Relaxed crystal structures

NaCaPt2As2 (Pmc21), relaxed in r2SCAN:
{"group": "Pmc2_1", "cell": {"a": 4.416, "b": 8.649, "c": 6.565}, "sites": [["Na", "2a", 0, 0.0897, 0], ["Ca", "2a", 0, 0.3533, 0.4394], ["Pt", "2b", 0.5, 0.1597, 0.6986], ["Pt", "2b", 0.5, 0.32, 0.0801], ["As", "2b", 0.5, 0.1075, 0.3243], ["As", "2b", 0.5, 0.4326, 0.7497]]}

K2PtAs2 (Cmcm), no spin, relaxed in r2SCAN:
{"group": "Cmcm", "cell": {"a": 6.432, "b": 14.352, "c": 6.095}, "sites": [["K", "4c", 0, 0.7967, 0.25], ["K", "4c", 0, 0.4208, 0.25], ["Pt", "4a", 0, 0, 0], ["As", "8g", 0.1884, 0.1108, 0.25]]}

LiMgPtAs (F-43m), no spin, relaxed in r2SCAN:
{"group": "F-43m", "cell": {"a": 6.288}, "sites": [["As", "4a", 0, 0, 0], ["Pt", "4b", 0.5, 0.5, 0.5], ["Mg", "4c", 0.25, 0.25, 0.25], ["Li", "4d", 0.75, 0.75, 0.75]]}

Pt4Sb5As3 (R3), relaxed in r2SCAN:
{"group": "R3", "cell": {"a": 8.989, "c": 10.861}, "sites": [["Pt", "3a", 0, 0, 0.991], ["Pt", "9b", 0.1585, 0.3341, 0.3341], ["As", "9b", 0.6721, 0.5861, 0.2064], ["Sb", "9b", 0.991, 0.7445, 0.125], ["Sb", "3a", 0, 0, 0.375], ["Sb", "3a", 0, 0, 0.6276]]}

Na2PtAs2 (Cmcm), relaxed in r2SCAN:
{"group": "Cmcm", "cell": {"a": 5.891, "b": 13.563, "c": 5.616}, "sites": [["Na", "4c", 0, 0.8027, 0.25], ["Na", "4c", 0, 0.4301, 0.25], ["Pt", "4a", 0, 0, 0], ["As", "8g", 0.2097, 0.1244, 0.25]]}

KNaPtAs2 (Cmcm), relaxed in r2SCAN:
{"group": "Cmcm", "cell": {"a": 6.42, "b": 12.653, "c": 6.057}, "sites": [["Na", "4c", 0, 0.8006, 0.25], ["K", "4c", 0, 0.4024, 0.25], ["Pt", "4a", 0, 0, 0], ["As", "8g", 0.1889, 0.1255, 0.25]]}

KNa3Pt2As4 (Amm2), relaxed in r2SCAN:
{"group": "Amm2", "cell": {"a": 5.917, "b": 6.192, "c": 12.902}, "sites": [["Na", "2a", 0, 0, 0.802], ["Na", "2b", 0.5, 0, 0.1982], ["K", "2a", 0, 0, 0.4037], ["Na", "2b", 0.5, 0, 0.5764], ["Pt", "4c", 0.2496, 0, 0.0016], ["As", "4d", 0, 0.1964, 0.1276], ["As", "4e", 0.5, 0.1962, 0.8762]]}

K2PtSbAs (Amm2), no spin, relaxed in r2SCAN:
{"group": "Amm2", "cell": {"a": 6.316, "b": 6.734, "c": 14.418}, "sites": [["K", "2a", 0, 0, 0.798], ["K", "2b", 0.5, 0, 0.1947], ["K", "2a", 0, 0, 0.4285], ["K", "2b", 0.5, 0, 0.5995], ["Pt", "4c", 0.243, 0, 0.0024], ["As", "4d", 0, 0.1792, 0.1118], ["Sb", "4e", 0.5, 0.2102, 0.8924]]}

K2PtBiAs (Amm2), relaxed in r2SCAN:
{"group": "Amm2", "cell": {"a": 6.404, "b": 6.782, "c": 14.536}, "sites": [["K", "2a", 0, 0, 0.798], ["K", "2b", 0.5, 0, 0.1883], ["K", "2a", 0, 0, 0.4316], ["K", "2b", 0.5, 0, 0.6026], ["Pt", "4c", 0.241, 0, 0.0023], ["As", "4d", 0, 0.1778, 0.1095], ["Bi", "4e", 0.5, 0.2216, 0.8903]]}
